Relaxed structures from a DFT study of Ni on Al's site paired with one Al vacancy in Al3Ni (Pnma)

They can include metastable forms and reference structures, such as a clean host or a free molecule. Learned potentials proposed many of the starting structures, and made any amorphous part.

A periodic cell (Al94Ni33), relaxed in r2SCAN:
127
Lattice="-13.1669 0 0 -6.5835 -7.3073 -9.5349 6.5835 -7.3073 9.5349" pbc="T T T"
Al -15.322 -6.881 -8.908
Al -8.754 -6.897 -8.885
Al -12.031 -6.888 -7.768
Al -5.451 -6.883 -7.803
Ni -12.313 -9.133 -6.879
Ni -5.716 -9.138 -6.938
Al -16.394 -5.481 -6.744
Al -9.79 -5.469 -6.732
Al -14.283 -7.711 -6.515
Al -7.693 -7.725 -6.505
Al -10.99 -7.742 -5.382
Al -4.431 -7.727 -5.421
Al -6.528 -5.503 -5.173
Ni -9.002 -9.151 -5.052
Ni -15.614 -9.13 -5.063
Al -13.078 -5.346 -5.071
Ni -10.697 -5.531 -4.523
Ni -4.173 -5.483 -4.505
Al -13.248 -9.14 -4.378
Al -6.643 -9.146 -4.368
Al -8.728 -11.387 -4.156
Al -8.708 -4.104 -4.175
Al -15.355 -11.36 -4.141
Al -15.353 -6.89 -4.149
Al -8.771 -6.914 -4.068
Al -15.376 -4.065 -4.123
Ni -12.062 -3.99 -3.083
Al -12.051 -11.362 -3.023
Al -5.465 -11.375 -3.04
Al -5.473 -6.903 -3.023
Al -12.045 -6.784 -2.996
Al -5.482 -4.077 -3.023
Al -9.918 -9.168 -2.793
Al -3.363 -9.121 -2.796
Ni -14.086 -5.504 -2.669
Al -10.12 -2.184 -2.705
Ni -7.467 -5.488 -2.633
Ni -12.298 -9.102 -2.14
Ni -5.725 -9.144 -2.112
Ni -5.719 -1.836 -2.112
Al -9.819 -12.754 -1.988
Al -3.246 -12.79 -1.983
Al -3.252 -5.489 -1.98
Al -10.025 -5.083 -1.955
Ni -12.366 -1.717 -2.049
Al -14.301 -10.521 -1.756
Al -14.286 -7.714 -1.76
Al -14.19 -3.248 -1.808
Al -7.7 -10.564 -1.74
Al -7.698 -7.731 -1.732
Al -7.705 -3.248 -1.739
Al -11 -10.538 -0.637
Al -4.412 -10.549 -0.638
Al -10.98 -7.73 -0.649
Al -4.423 -7.721 -0.628
Al -4.413 -3.248 -0.633
Al -12.978 -5.366 -0.519
Al -13.11 -12.766 -0.403
Al -6.508 -12.784 -0.39
Al -6.546 -5.473 -0.379
Ni -9.011 -9.142 -0.266
Ni -2.434 -9.118 -0.256
Ni -8.967 -1.802 -0.284
Ni -2.424 -1.837 -0.287
Ni -10.732 -12.786 0.258
Ni -4.145 -12.78 0.285
Ni -10.725 -5.582 0.309
Ni -4.152 -5.485 0.281
Al -0.022 -1.843 0.341
Al -6.64 -9.147 0.422
Al -0.068 -9.147 0.401
Al -6.63 -1.823 0.396
Al -8.747 -11.382 0.648
Al -2.165 -11.363 0.644
Al -8.733 -6.914 0.646
Al -2.141 -6.875 0.619
Al -8.917 -4.056 0.584
Al -2.137 -4.08 0.589
Al -11.979 -4.038 1.63
Al 1.129 -11.378 1.748
Al 1.08 -6.9 1.731
Al -5.47 -4.069 1.749
Al -5.442 -11.38 1.795
Al -5.466 -6.902 1.761
Al -9.938 -1.813 1.944
Al -3.362 -9.161 2.024
Al -9.931 -9.136 1.994
Al -3.347 -1.836 1.974
Ni -0.854 -12.787 2.115
Ni -7.459 -5.474 2.096
Ni -0.864 -5.478 2.116
Ni -7.431 -12.784 2.153
Ni 0.857 -9.139 2.646
Ni -5.717 -9.149 2.685
Al -9.83 -5.502 2.766
Al -3.232 -5.48 2.774
Al -7.723 -10.537 3.021
Al -1.116 -10.538 3.026
Al -1.136 -7.73 3.023
Al -7.738 -3.241 2.976
Al -1.085 -3.241 2.989
Al -7.684 -7.725 3.061
Al 2.155 -10.543 4.134
Al 2.156 -7.726 4.13
Al -4.408 -3.238 4.128
Al 2.151 -3.249 4.093
Al -4.438 -7.745 4.181
Al -4.451 -10.557 4.289
Al 0.074 -5.49 4.342
Al -6.533 -5.449 4.356
Ni -9.02 -9.133 4.51
Ni -2.44 -9.14 4.54
Ni -4.156 -5.48 5.036
Ni 2.429 -5.481 5.022
Al -0.067 -9.127 5.178
Al -6.649 -9.271 5.259
Al -8.759 -6.887 5.405
Al -2.186 -6.905 5.399
Al -5.495 -6.87 6.526
Al 1.129 -6.898 6.513
Al 3.25 -9.135 6.765
Ni -0.865 -5.502 6.884
Ni -7.46 -5.446 6.879
Al -7.745 -7.675 7.799
Al -1.131 -7.745 7.761
Al -4.369 -7.759 8.883
Al 2.177 -7.717 8.895

A periodic cell (Al94Ni33), relaxed in r2SCAN:
127
Lattice="-13.1669 0 0 -6.5835 -7.3073 -9.5349 6.5835 -7.3073 9.5349" pbc="T T T"
Al -15.335 -6.904 -8.884
Al -8.754 -6.882 -8.889
Al -12.075 -6.895 -7.756
Al -5.414 -6.878 -7.748
Ni -12.337 -9.115 -6.869
Ni -5.699 -9.112 -6.851
Al -16.369 -5.462 -6.713
Al -9.799 -5.482 -6.738
Al -7.692 -7.72 -6.519
Al -14.385 -7.61 -6.392
Al -11.009 -7.755 -5.362
Al -4.252 -7.671 -5.362
Al -6.489 -5.491 -5.173
Al -13.105 -5.424 -5.163
Ni -15.623 -9.207 -5.09
Ni -9.01 -9.151 -5.059
Ni -10.728 -5.542 -4.53
Al -6.617 -9.125 -4.387
Ni -4.145 -5.463 -4.449
Al -13.369 -8.924 -4.287
Al -8.747 -11.383 -4.153
Al -8.731 -4.096 -4.188
Al -15.357 -11.37 -4.128
Al -8.752 -6.916 -4.118
Al -15.271 -4.175 -4.097
Ni -15.095 -6.85 -4.045
Al -5.465 -11.383 -3.026
Al -12.075 -11.34 -3.017
Al -5.499 -6.89 -3.019
Al -12.164 -6.725 -3.013
Al -5.467 -4.095 -2.993
Ni -12.035 -4.037 -3.023
Al -3.321 -8.905 -2.87
Al -9.928 -9.145 -2.8
Ni -7.481 -5.481 -2.646
Ni -12.3 -9.086 -2.133
Ni -5.709 -9.133 -2.124
Al -3.134 -5.644 -2.088
Al -9.945 -5.36 -2.068
Ni -5.708 -1.854 -2.109
Ni -12.334 -1.731 -2.057
Al -3.254 -12.81 -1.979
Al -9.825 -12.75 -1.986
Al -7.706 -10.55 -1.76
Al -14.313 -10.499 -1.764
Al -14.319 -7.662 -1.815
Al -14.157 -3.303 -1.776
Al -7.72 -3.244 -1.761
Al -7.71 -7.724 -1.734
Al -4.383 -10.55 -0.678
Al -10.986 -7.696 -0.675
Al -11.118 -3.29 -0.719
Al -11.001 -10.524 -0.642
Al -4.428 -7.74 -0.604
Al -4.394 -3.242 -0.613
Al -13.082 -5.486 -0.54
Al -13.099 -12.774 -0.391
Al -6.518 -12.79 -0.4
Al -6.53 -5.48 -0.4
Ni -9.006 -9.135 -0.264
Ni -2.426 -9.134 -0.251
Ni -9.035 -1.839 -0.289
Ni -2.413 -1.826 -0.261
Ni -4.127 -5.484 0.227
Ni -10.733 -12.779 0.262
Ni -4.156 -12.79 0.294
Ni -10.732 -5.49 0.262
Al -6.633 -9.152 0.409
Al -0.054 -9.121 0.385
Al -6.661 -1.832 0.404
Al -0.048 -1.78 0.427
Al -2.086 -4.1 0.543
Al -8.763 -11.381 0.623
Al -2.168 -11.374 0.64
Al -8.754 -6.903 0.65
Al -2.109 -6.876 0.579
Al -8.791 -4.068 0.616
Al -5.46 -6.894 1.748
Al 1.113 -6.886 1.723
Al -5.465 -4.071 1.746
Al 1.119 -4.064 1.717
Al -5.435 -11.371 1.774
Al 1.145 -11.368 1.75
Al -3.364 -9.16 2.01
Al -9.934 -9.124 1.982
Al -9.932 -1.842 1.974
Al -3.368 -1.822 1.981
Ni -7.43 -12.765 2.075
Ni -0.842 -12.782 2.124
Ni -7.448 -5.482 2.098
Ni -0.865 -5.481 2.147
Ni -5.72 -9.152 2.679
Ni 0.871 -9.139 2.653
Al -9.823 -5.486 2.781
Al -3.232 -5.47 2.758
Al -7.726 -10.544 3.004
Al -1.105 -10.536 3.009
Al -1.118 -7.726 3.014
Al -7.691 -3.236 3.022
Al -1.106 -3.236 3.001
Al -7.676 -7.729 3.069
Al 2.17 -7.727 4.127
Al 2.152 -3.263 4.12
Al -4.44 -3.222 4.133
Al 2.2 -10.557 4.153
Al -4.448 -7.73 4.153
Al -4.468 -10.573 4.273
Al -6.552 -5.478 4.368
Al 0.063 -5.497 4.378
Ni -9.011 -9.151 4.503
Ni -2.441 -9.133 4.493
Ni -4.179 -5.466 5.037
Ni 2.432 -5.497 5.045
Al -0.06 -9.14 5.169
Al -6.674 -9.353 5.287
Al -8.751 -6.908 5.412
Al -2.196 -6.898 5.397
Al -5.491 -6.87 6.53
Al 1.124 -6.915 6.52
Al -3.451 -9.279 6.71
Al 3.281 -9.2 6.766
Ni -7.465 -5.453 6.896
Ni -0.869 -5.502 6.88
Al -7.733 -7.704 7.796
Al -1.141 -7.747 7.773
Al -4.39 -7.712 8.897
Al 2.173 -7.726 8.903

A periodic cell (Al94Ni33), relaxed in r2SCAN:
127
Lattice="-13.1669 0 0 -6.5835 -7.3073 -9.5349 6.5835 -7.3073 9.5349" pbc="T T T"
Al -15.329 -6.893 -8.899
Al -8.752 -6.894 -8.886
Al -5.434 -6.898 -7.8
Al -12.034 -6.88 -7.749
Ni -12.316 -9.134 -6.894
Ni -5.722 -9.134 -6.887
Al -16.392 -5.484 -6.736
Al -9.744 -5.462 -6.689
Al -14.282 -7.713 -6.513
Al -7.687 -7.725 -6.509
Al -11 -7.774 -5.377
Al -4.426 -7.719 -5.404
Al -6.546 -5.475 -5.16
Al -13.037 -5.249 -5.056
Ni -9.005 -9.159 -5.043
Ni -15.604 -9.121 -5.035
Ni -10.717 -5.593 -4.524
Ni -4.172 -5.482 -4.497
Al -13.248 -9.157 -4.362
Al -6.642 -9.143 -4.359
Al -15.334 -6.872 -4.158
Al -8.9 -4.073 -4.243
Al -15.343 -11.362 -4.121
Al -8.739 -11.39 -4.137
Al -8.741 -6.922 -4.122
Al -15.383 -4.057 -4.122
Al -12.046 -11.374 -3.018
Al -5.462 -11.376 -3.016
Al -5.483 -6.898 -3.023
Al -12.079 -6.828 -3.02
Al -5.471 -4.061 -3.026
Ni -11.939 -4.127 -2.898
Al -9.929 -9.145 -2.789
Al -3.366 -9.132 -2.774
Ni -14.083 -5.5 -2.67
Ni -7.476 -5.463 -2.68
Ni -12.309 -9.119 -2.126
Ni -5.73 -9.142 -2.097
Al -9.885 -5.383 -2.055
Ni -5.729 -1.828 -2.107
Ni -12.333 -1.747 -2.09
Al -9.819 -12.77 -1.991
Al -3.239 -12.785 -1.963
Al -3.253 -5.491 -1.987
Al -14.304 -7.726 -1.756
Al -14.166 -3.251 -1.812
Al -7.743 -3.232 -1.811
Al -7.709 -10.557 -1.734
Al -14.297 -10.535 -1.736
Al -7.711 -7.714 -1.735
Al -10.99 -7.72 -0.652
Al -11.076 -3.269 -0.707
Al -11.001 -10.538 -0.639
Al -4.426 -10.547 -0.592
Al -4.43 -7.729 -0.615
Al -4.41 -3.24 -0.637
Al -13.074 -5.466 -0.465
Al -13.107 -12.778 -0.395
Al -6.531 -5.47 -0.419
Al -6.507 -12.744 -0.347
Ni -9.021 -9.133 -0.27
Ni -9.033 -1.839 -0.297
Ni -2.414 -1.837 -0.289
Ni -2.442 -9.129 -0.243
Ni -10.728 -12.784 0.258
Ni -4.147 -12.78 0.312
Ni -10.729 -5.492 0.25
Ni -4.152 -5.481 0.271
Al -6.663 -9.146 0.426
Al -0.066 -9.132 0.407
Al -6.659 -1.845 0.378
Al -0.051 -1.805 0.394
Al -8.761 -11.379 0.65
Al -2.174 -6.899 0.635
Al -8.782 -4.068 0.6
Al -2.138 -4.076 0.584
Al -2.156 -11.373 0.65
Al -8.748 -6.903 0.657
Al 1.141 -11.375 1.747
Al 1.127 -6.884 1.733
Al -5.477 -4.07 1.739
Al 1.131 -4.059 1.72
Al -5.476 -6.884 1.757
Al -5.385 -11.376 1.942
Al -9.917 -9.118 1.991
Al -9.945 -1.822 1.959
Al -3.349 -1.832 1.97
Ni -0.829 -12.796 2.105
Al -3.376 -9.263 2.08
Ni -7.459 -5.471 2.104
Ni -0.853 -5.477 2.096
Ni -7.433 -12.784 2.154
Ni -5.735 -9.11 2.648
Ni 0.879 -9.127 2.645
Al -9.819 -5.477 2.784
Al -3.225 -5.468 2.771
Al -7.726 -10.522 2.998
Al -1.094 -10.548 3.028
Al -1.108 -7.718 3.002
Al -7.734 -3.233 2.999
Al -1.115 -3.247 3.006
Al -7.67 -7.716 3.094
Al 2.174 -10.542 4.125
Al -4.401 -7.791 4.142
Al 2.181 -7.713 4.132
Al -4.413 -3.248 4.119
Al 2.169 -3.242 4.117
Al 0.074 -5.486 4.356
Al -6.537 -5.441 4.36
Ni -9 -9.133 4.518
Ni -2.361 -9.099 4.492
Ni -4.161 -5.493 5.021
Ni 2.434 -5.472 5.04
Al -6.356 -9.575 5.148
Al -0.029 -9.115 5.164
Al -8.756 -6.886 5.412
Al -2.172 -6.888 5.384
Al -5.484 -6.893 6.491
Al 1.132 -6.894 6.525
Al -3.517 -9.335 6.61
Al 3.246 -9.132 6.764
Ni -7.45 -5.468 6.888
Ni -0.861 -5.498 6.904
Al -7.722 -7.704 7.783
Al -1.147 -7.743 7.765
Al -4.38 -7.719 8.86
Al 2.171 -7.718 8.911

A periodic cell (Al94Ni33), relaxed in r2SCAN:
127
Lattice="-13.1669 0 0 -6.5835 -7.3073 -9.5349 6.5835 -7.3073 9.5349" pbc="T T T"
Al -15.322 -6.878 -8.893
Al -8.741 -6.883 -8.918
Al -12.06 -6.891 -7.782
Al -5.462 -6.904 -7.802
Ni -5.735 -9.15 -6.927
Ni -12.334 -9.118 -6.857
Al -16.397 -5.487 -6.73
Al -9.824 -5.491 -6.719
Al -14.315 -7.719 -6.508
Al -7.706 -7.736 -6.542
Al -11.025 -7.709 -5.364
Al -4.429 -7.741 -5.42
Al -6.533 -5.477 -5.164
Ni -9.025 -9.139 -5.074
Al -13.133 -5.482 -5.112
Ni -15.619 -9.151 -5.041
Ni -4.166 -5.483 -4.493
Al -6.657 -9.195 -4.425
Al -13.253 -9.121 -4.352
Ni -10.772 -5.469 -4.442
Al -8.73 -11.373 -4.179
Al -15.349 -11.381 -4.129
Al -15.357 -6.9 -4.14
Al -8.762 -6.899 -4.136
Al -8.76 -4.069 -4.134
Al -15.294 -4.019 -3.997
Al -5.454 -11.377 -3.052
Al -5.501 -6.923 -3.052
Al -12.035 -11.372 -3.035
Al -5.469 -4.062 -3.008
Al -12.095 -6.827 -2.913
Al -12.268 -4.061 -2.889
Al -3.381 -9.168 -2.798
Al -9.942 -9.13 -2.801
Ni -7.452 -5.486 -2.66
Ni -14.139 -5.522 -2.595
Ni -12.306 -9.139 -2.13
Ni -5.737 -9.146 -2.135
Ni -12.233 -1.779 -2.112
Ni -5.705 -1.834 -2.091
Al -9.794 -12.756 -1.994
Al -3.227 -12.796 -1.975
Al -3.331 -5.528 -2.036
Al -9.833 -5.447 -1.992
Al -14.333 -7.768 -1.773
Al -7.699 -3.239 -1.754
Al -7.711 -10.551 -1.744
Al -14.28 -10.548 -1.722
Al -7.715 -7.725 -1.748
Al -10.958 -3.241 -0.654
Al -4.443 -10.561 -0.636
Al -11.007 -10.526 -0.633
Al -10.97 -7.697 -0.642
Al -4.422 -7.731 -0.638
Al -4.304 -3.261 -0.604
Al -13.103 -12.783 -0.405
Al -6.525 -12.772 -0.398
Ni -13.064 -6.132 -0.378
Al -6.49 -5.483 -0.422
Ni -2.46 -9.158 -0.257
Ni -9.016 -9.133 -0.263
Ni -8.987 -1.814 -0.271
Al -1.631 -4.263 -0.22
Ni -2.395 -1.835 -0.246
Ni -10.732 -12.769 0.267
Ni -4.161 -12.793 0.275
Ni -10.645 -5.477 0.291
Ni -4.12 -5.497 0.267
Al -0.045 -1.892 0.302
Al -6.65 -9.134 0.417
Al -0.078 -9.038 0.41
Al -6.611 -1.847 0.392
Al -2.187 -11.386 0.65
Al -8.714 -6.902 0.643
Al -2.116 -6.886 0.583
Al -8.716 -4.061 0.628
Al -8.751 -11.36 0.665
Al 1.039 -4.112 1.591
Al -5.463 -6.89 1.743
Al 1.112 -6.874 1.734
Al -5.467 -4.064 1.73
Al -5.461 -11.373 1.774
Al 1.126 -11.373 1.761
Al -3.422 -1.787 1.939
Al -3.365 -9.167 2
Al -9.934 -9.124 1.988
Al -9.944 -1.827 1.957
Ni -7.444 -12.783 2.147
Ni -0.86 -12.79 2.121
Ni -7.435 -5.478 2.123
Ni -0.881 -5.488 2.087
Ni -5.73 -9.138 2.685
Ni 0.866 -9.142 2.658
Al -3.207 -5.396 2.688
Al -9.83 -5.476 2.753
Al -1.191 -3.23 2.831
Al -1.117 -10.545 3.023
Al -7.705 -7.723 3.039
Al -1.123 -7.727 3.015
Al -7.71 -3.241 3.024
Al -7.718 -10.557 3.071
Al 2.198 -10.55 4.146
Al -4.402 -7.707 4.127
Al 2.167 -7.724 4.127
Al 2.153 -3.272 4.056
Al -4.42 -3.237 4.115
Al -4.457 -10.549 4.209
Al 0.078 -5.477 4.313
Al -6.507 -5.483 4.361
Ni -9.015 -9.133 4.55
Ni -2.434 -9.137 4.498
Ni -4.131 -5.475 5.009
Ni 2.435 -5.486 5.017
Al -6.656 -9.111 5.218
Al -0.052 -9.137 5.178
Al -8.751 -6.877 5.408
Al -2.154 -6.886 5.394
Al -5.442 -6.865 6.523
Al 1.134 -6.902 6.506
Al -3.316 -9.113 6.756
Al 3.273 -9.128 6.815
Ni -7.439 -5.474 6.887
Ni -0.846 -5.474 6.868
Al -7.683 -7.766 7.774
Al -1.1 -7.707 7.798
Al -4.383 -7.707 8.901
Al 2.186 -7.73 8.91

A periodic cell (Al94Ni33), relaxed in r2SCAN:
127
Lattice="-13.1669 0 0 -6.5835 -7.3073 -9.5349 6.5835 -7.3073 9.5349" pbc="T T T"
Al -15.316 -6.901 -8.874
Al -8.757 -6.891 -8.885
Al -5.434 -6.885 -7.778
Al -12.027 -6.881 -7.728
Ni -12.311 -9.123 -6.851
Ni -5.721 -9.13 -6.889
Al -16.385 -5.478 -6.722
Al -9.764 -5.465 -6.737
Al -14.28 -7.709 -6.481
Al -7.687 -7.719 -6.509
Al -4.421 -7.721 -5.391
Al -11.068 -7.726 -5.238
Al -6.518 -5.488 -5.175
Ni -15.62 -9.135 -5.044
Ni -9.017 -9.143 -5.048
Al -13.022 -5.458 -4.961
Ni -10.679 -5.489 -4.567
Ni -4.159 -5.478 -4.478
Al -6.65 -9.137 -4.363
Al -13.29 -9.137 -4.293
Al -8.721 -4.074 -4.173
Al -15.357 -11.368 -4.128
Al -8.739 -11.381 -4.144
Al -15.332 -6.888 -4.122
Al -8.757 -6.9 -4.128
Al -15.349 -4.061 -4.126
Ni -11.965 -3.908 -3.099
Al -12.04 -11.413 -3.006
Al -5.465 -11.378 -3.027
Al -5.482 -6.892 -3.014
Al -5.486 -4.065 -3.022
Al -9.95 -9.128 -2.798
Al -3.335 -9.105 -2.767
Ni -14.07 -5.462 -2.671
Ni -7.478 -5.478 -2.645
Al -10.078 -5.41 -2.17
Ni -12.293 -9.232 -2.109
Ni -5.724 -9.142 -2.112
Ni -5.733 -1.829 -2.115
Al -9.795 -12.78 -1.975
Al -3.247 -12.793 -1.976
Al -3.237 -5.475 -1.987
Ni -12.34 -1.691 -2.046
Al -14.115 -7.705 -1.804
Al -14.146 -3.247 -1.788
Al -7.731 -3.242 -1.759
Al -7.712 -10.553 -1.741
Al -14.307 -10.547 -1.749
Al -7.713 -7.723 -1.746
Al -11.05 -7.688 -0.776
Al -11.107 -3.287 -0.756
Al -10.969 -10.552 -0.625
Al -4.413 -10.55 -0.632
Al -4.422 -7.72 -0.631
Al -4.429 -3.236 -0.625
Al -13.09 -5.476 -0.46
Al -13.104 -12.779 -0.387
Al -6.516 -12.8 -0.378
Al -6.538 -5.477 -0.397
Ni -9.013 -9.128 -0.269
Ni -2.422 -9.117 -0.289
Ni -9.034 -1.848 -0.276
Ni -2.428 -1.835 -0.274
Ni -10.751 -5.501 0.192
Ni -10.715 -12.791 0.272
Ni -4.152 -12.788 0.289
Ni -4.145 -5.478 0.268
Al -0.05 -9.152 0.378
Al -6.643 -9.141 0.405
Al -6.658 -1.83 0.412
Al -0.061 -1.79 0.406
Al -2.167 -11.368 0.634
Al -8.791 -6.896 0.628
Al -2.143 -6.893 0.59
Al -8.813 -4.082 0.608
Al -2.148 -4.065 0.596
Al -8.735 -11.38 0.656
Al -5.47 -6.893 1.745
Al 1.139 -6.899 1.705
Al 1.135 -4.061 1.703
Al -5.443 -11.389 1.802
Al 1.152 -11.379 1.752
Al -5.468 -4.066 1.754
Al -3.351 -9.15 1.992
Al -9.929 -9.132 1.974
Al -9.938 -1.825 1.977
Al -3.359 -1.786 2.013
Ni -0.836 -12.781 2.105
Ni -7.458 -5.48 2.098
Ni -0.849 -5.48 2.084
Ni -7.428 -12.785 2.174
Ni 0.87 -9.132 2.628
Ni -5.718 -9.14 2.66
Al -9.824 -5.484 2.777
Al -3.22 -5.486 2.758
Al -7.707 -10.548 3.03
Al -1.1 -10.538 3.009
Al -7.694 -7.723 3.04
Al -1.11 -7.714 3
Al -7.721 -3.237 3.011
Al -1.113 -3.242 3.006
Al 2.169 -10.538 4.134
Al -4.425 -7.724 4.134
Al 2.171 -7.715 4.112
Al 2.155 -3.25 4.11
Al -4.418 -3.235 4.143
Al -4.443 -10.544 4.236
Al 0.067 -5.485 4.344
Al -6.534 -5.452 4.354
Ni -9.008 -9.131 4.508
Ni -2.42 -9.121 4.481
Ni -4.149 -5.479 5.019
Ni 2.429 -5.48 5.033
Al -0.054 -9.127 5.16
Al -6.631 -9.258 5.252
Al -8.757 -6.891 5.404
Al -2.171 -6.898 5.389
Al -5.482 -6.866 6.509
Al 1.121 -6.902 6.507
Al -3.469 -9.272 6.677
Al 3.247 -9.15 6.769
Ni -7.46 -5.469 6.887
Ni -0.863 -5.497 6.889
Al -7.746 -7.687 7.8
Al -1.148 -7.742 7.783
Al -4.373 -7.714 8.898
Al 2.164 -7.721 8.903

A periodic cell (Al94Ni33), relaxed in r2SCAN:
127
Lattice="-13.1669 0 0 -6.5835 -7.3073 -9.5349 6.5835 -7.3073 9.5349" pbc="T T T"
Al -15.355 -6.904 -8.944
Al -8.756 -6.888 -8.889
Al -12.042 -6.868 -7.764
Al -5.435 -6.877 -7.777
Ni -12.317 -9.123 -6.893
Ni -5.716 -9.13 -6.875
Al -16.353 -5.475 -6.73
Al -9.79 -5.47 -6.726
Al -14.294 -7.685 -6.553
Al -7.692 -7.722 -6.518
Al -10.983 -7.73 -5.382
Al -4.402 -7.71 -5.397
Al -6.507 -5.493 -5.182
Ni -9.001 -9.15 -5.051
Ni -15.587 -9.099 -5.039
Ni -10.642 -5.531 -4.505
Ni -4.153 -5.48 -4.487
Al -13.224 -9.097 -4.381
Al -6.631 -9.138 -4.368
Al -8.744 -11.383 -4.153
Al -8.709 -4.081 -4.183
Al -15.335 -11.351 -4.129
Al -15.282 -6.853 -4.135
Al -8.72 -6.924 -4.124
Al -15.295 -4.11 -4.113
Al -12.192 -6.71 -3.15
Al -5.463 -11.381 -3.02
Al -12.051 -11.348 -3.032
Al -5.485 -6.902 -3.025
Al -5.481 -4.064 -3.029
Ni -11.941 -4.014 -2.969
Al -9.935 -9.134 -2.806
Al -3.359 -9.115 -2.781
Ni -7.475 -5.479 -2.648
Ni -14.135 -5.485 -2.532
Ni -12.301 -9.1 -2.144
Ni -5.729 -9.148 -2.103
Al -9.939 -5.372 -2.066
Ni -5.728 -1.827 -2.104
Al -3.233 -12.787 -1.99
Al -9.819 -12.749 -1.993
Al -3.288 -5.49 -1.974
Ni -12.334 -1.709 -2.042
Al -7.717 -10.548 -1.763
Al -14.137 -3.249 -1.771
Al -7.716 -3.244 -1.758
Al -14.285 -10.52 -1.742
Al -14.277 -7.725 -1.735
Al -7.706 -7.721 -1.73
Al -11.011 -7.673 -0.714
Al -11.103 -3.281 -0.705
Al -11.017 -10.52 -0.644
Al -4.419 -10.549 -0.615
Al -4.433 -7.725 -0.622
Al -4.423 -3.244 -0.626
Al -13.115 -12.768 -0.393
Al -6.529 -12.787 -0.404
Al -13.065 -5.48 -0.413
Al -6.533 -5.482 -0.393
Ni -9.026 -9.119 -0.279
Ni -9.042 -1.847 -0.298
Ni -2.416 -1.84 -0.285
Ni -2.437 -9.129 -0.247
Ni -10.742 -12.775 0.253
Ni -4.147 -12.789 0.255
Ni -10.727 -5.486 0.268
Ni -4.16 -5.484 0.29
Al -6.654 -9.151 0.421
Al -0.056 -9.122 0.412
Al -6.662 -1.834 0.387
Al -0.061 -1.789 0.421
Al -8.78 -11.364 0.602
Al -2.17 -11.374 0.639
Al -2.169 -6.889 0.63
Al -8.79 -4.072 0.619
Al -2.141 -4.084 0.585
Al -8.768 -6.9 0.652
Al 1.133 -6.896 1.737
Al 1.131 -4.062 1.739
Al -5.453 -11.418 1.804
Al 1.146 -11.368 1.751
Al -5.468 -6.913 1.765
Al -5.476 -4.071 1.753
Ni -7.477 -12.795 1.992
Al -3.367 -9.187 2.028
Al -9.924 -9.137 1.983
Al -9.944 -1.828 1.963
Al -3.352 -1.817 1.972
Ni -0.846 -12.78 2.113
Ni -7.453 -5.486 2.111
Ni -0.858 -5.482 2.114
Ni -5.73 -9.179 2.694
Ni 0.876 -9.129 2.658
Al -9.819 -5.477 2.791
Al -3.234 -5.479 2.771
Al -7.719 -10.598 2.993
Al -1.099 -10.535 3.011
Al -1.119 -7.723 3.017
Al -7.723 -3.228 3.007
Al -1.116 -3.245 3.005
Al -7.687 -7.742 3.061
Al 2.189 -10.552 4.141
Al 2.193 -7.727 4.135
Al -4.412 -3.229 4.119
Al 2.18 -3.239 4.126
Al -4.433 -7.747 4.156
Al -4.466 -10.601 4.29
Al -6.541 -5.463 4.361
Al 0.069 -5.493 4.363
Ni -8.981 -9.175 4.521
Ni -2.425 -9.134 4.497
Ni -4.164 -5.476 5.028
Ni 2.441 -5.481 5.046
Al -0.044 -9.128 5.166
Al -6.621 -9.305 5.271
Al -8.74 -6.9 5.408
Al -2.187 -6.898 5.385
Al -5.481 -6.866 6.517
Al 1.128 -6.9 6.52
Al -3.474 -9.314 6.691
Al 3.249 -9.152 6.77
Ni -7.449 -5.45 6.878
Ni -0.869 -5.501 6.872
Al -1.152 -7.755 7.747
Al -7.732 -7.684 7.798
Al -4.396 -7.706 8.889
Al 2.175 -7.726 8.908
